Relaxed structures: P41212 TeO2(100) on R-3c InBO3(10-14)

1 cell of TeO2(100) on 1 of InBO3(10-14), with [010] along [1-210]; the film is strained by +1.3% and +0.0% in the plane and −0.9% along its normal. The learned potential PET-MAD placed the film on the substrate, for up to three pairs of terminations. DFT then relaxed up to 6 Å on each side of the interface, with the rest of the substrate held and the rest of the film rigid, and the same atoms of each slab alone.

The interface (14 B, 14 In, 74 O and 16 Te atoms), relaxed in r2SCAN+rVV10:
118
Lattice="4.8395 0 0 0 7.5975 0 0 0 53.76" pbc="T T F"
O 3.188 1.444 7.43
O 1.648 5.245 7.429
O 1.082 2.351 8.125
O 3.754 6.149 8.124
B 2.482 2.333 8.151
B 2.356 6.133 8.151
In 4.783 0.481 8.316
In 0.053 4.28 8.314
O 3.124 3.273 8.987
O 1.713 7.07 8.99
O 4.143 0.775 10.332
O 0.694 4.572 10.331
B 0.001 1.67 11.104
O 1.375 1.676 11.062
In 2.441 3.561 11.063
O 3.464 5.474 11.062
B 4.838 5.469 11.103
In 2.396 7.36 11.063
O 4.157 2.56 11.893
O 0.68 6.361 11.892
O 3.109 0.087 13.107
O 1.731 3.886 13.107
O 1.042 0.965 13.915
B 2.42 0.965 13.915
In 0 2.864 13.915
B 2.42 4.764 13.915
O 3.798 4.764 13.915
In 0 6.663 13.915
O 3.109 1.843 14.724
O 1.731 5.641 14.724
O 0.689 3.17 15.946
O 4.151 6.969 15.946
B 0 0.249 16.755
O 1.378 0.249 16.755
In 2.42 2.148 16.755
B 0 4.048 16.755
O 3.462 4.048 16.755
In 2.42 5.947 16.755
O 4.151 1.127 17.563
O 0.689 4.925 17.563
O 1.731 2.454 18.786
O 3.109 6.253 18.786
In 0 1.432 19.594
B 2.42 3.332 19.594
O 3.798 3.332 19.594
In 0 5.231 19.594
O 1.042 7.13 19.594
B 2.42 7.13 19.594
O 3.109 0.41 20.403
O 1.731 4.209 20.403
O 0.692 1.748 21.625
O 4.161 5.541 21.616
In 2.409 0.729 22.446
B 0.003 2.623 22.433
O 3.466 2.612 22.446
In 2.429 4.518 22.425
B 0.006 6.431 22.409
O 1.383 6.423 22.419
O 0.699 3.5 23.231
O 4.161 7.325 23.199
O 3.159 4.852 24.421
O 1.755 1.013 24.534
B 2.499 5.79 25.205
In 0.002 7.595 25.228
B 2.451 1.919 25.334
O 3.835 1.878 25.342
In 0.038 3.804 25.267
O 1.109 5.76 25.255
O 1.79 2.872 26.046
O 3.197 6.6 26.041
O 4.298 3.979 27.351
Te 2.551 4.5 27.752
O 0.871 0.507 28.358
O 2.202 3.02 28.948
O 3.049 5.657 29.181
Te 0.632 1.941 29.438
Te 0 6.033 30.003
O 4.013 7.591 30.687
O 1.789 1.599 30.985
O 4.477 4.613 31.216
O 1.508 6.405 31.54
Te 2.485 0.264 32.177
Te 2.779 4.111 32.312
O 3.809 2.639 32.905
O 0.849 0.736 33.409
O 3.275 5.535 33.465
O 1.393 3.643 33.929
Te 0.318 2.19 34.51
Te 0.072 5.988 34.731
O 3.824 7.436 35.304
O 1.952 1.738 35.779
O 4.383 4.53 35.831
O 1.409 6.429 36.31
Te 2.489 0.286 36.881
Te 2.745 4.085 37.093
O 3.809 2.622 37.67
O 0.849 0.736 38.144
O 3.275 5.535 38.2
O 1.393 3.643 38.664
Te 0.318 2.19 39.245
Te 0.072 5.988 39.467
O 3.824 7.436 40.039
O 1.952 1.738 40.514
O 4.383 4.53 40.567
O 1.361 6.487 41.104
Te 2.47 0.319 41.675
Te 2.744 4.113 41.826
O 3.825 2.688 42.474
O 3.361 5.542 42.888
O 0.924 0.894 42.975
O 1.396 3.739 43.447
Te 0.299 2.333 44.075
Te 0.041 5.863 44.315
O 3.515 7.301 44.71
O 4.305 4.471 45.331
O 1.926 1.846 45.493
O 1.006 6.753 46.074
Te 2.514 0.243 46.249

The strained slab of P41212 TeO2(100) alone (32 O and 16 Te atoms), relaxed in r2SCAN+rVV10:
48
Lattice="4.8395 0 0 0 7.5975 0 0 0 32" pbc="T T F"
Te 2.713 4.077 6.774
O 4.199 2.982 6.957
O 3.298 5.666 7.518
O 0.909 0.732 7.71
O 1.687 3.552 8.295
Te 0.346 2.12 8.72
Te 0.072 6.182 8.958
O 3.788 7.563 9.567
O 4.3 4.737 10.036
O 1.867 1.794 10.123
O 1.373 6.552 10.544
Te 2.469 0.364 11.185
Te 2.737 4.174 11.335
O 3.838 2.746 11.904
O 0.832 0.794 12.428
O 3.257 5.592 12.484
O 1.375 3.701 12.948
Te 0.301 2.247 13.529
Te 0.055 6.045 13.75
O 3.807 7.494 14.323
O 1.935 1.796 14.797
O 4.366 4.588 14.85
O 1.392 6.487 15.328
Te 2.471 0.344 15.9
Te 2.728 4.143 16.111
O 3.792 2.679 16.688
O 0.832 0.794 17.163
O 3.257 5.592 17.219
O 1.375 3.701 17.683
Te 0.301 2.247 18.264
Te 0.055 6.045 18.485
O 3.807 7.494 19.058
O 1.935 1.796 19.532
O 4.366 4.588 19.585
O 1.344 6.544 20.122
Te 2.453 0.377 20.694
Te 2.727 4.17 20.845
O 3.808 2.746 21.493
O 3.344 5.599 21.907
O 0.907 0.951 21.993
O 1.379 3.796 22.466
Te 0.281 2.39 23.094
Te 0.023 5.921 23.334
O 3.498 7.358 23.728
O 4.288 4.529 24.35
O 1.909 1.903 24.512
O 0.989 6.811 25.092
Te 2.497 0.301 25.268
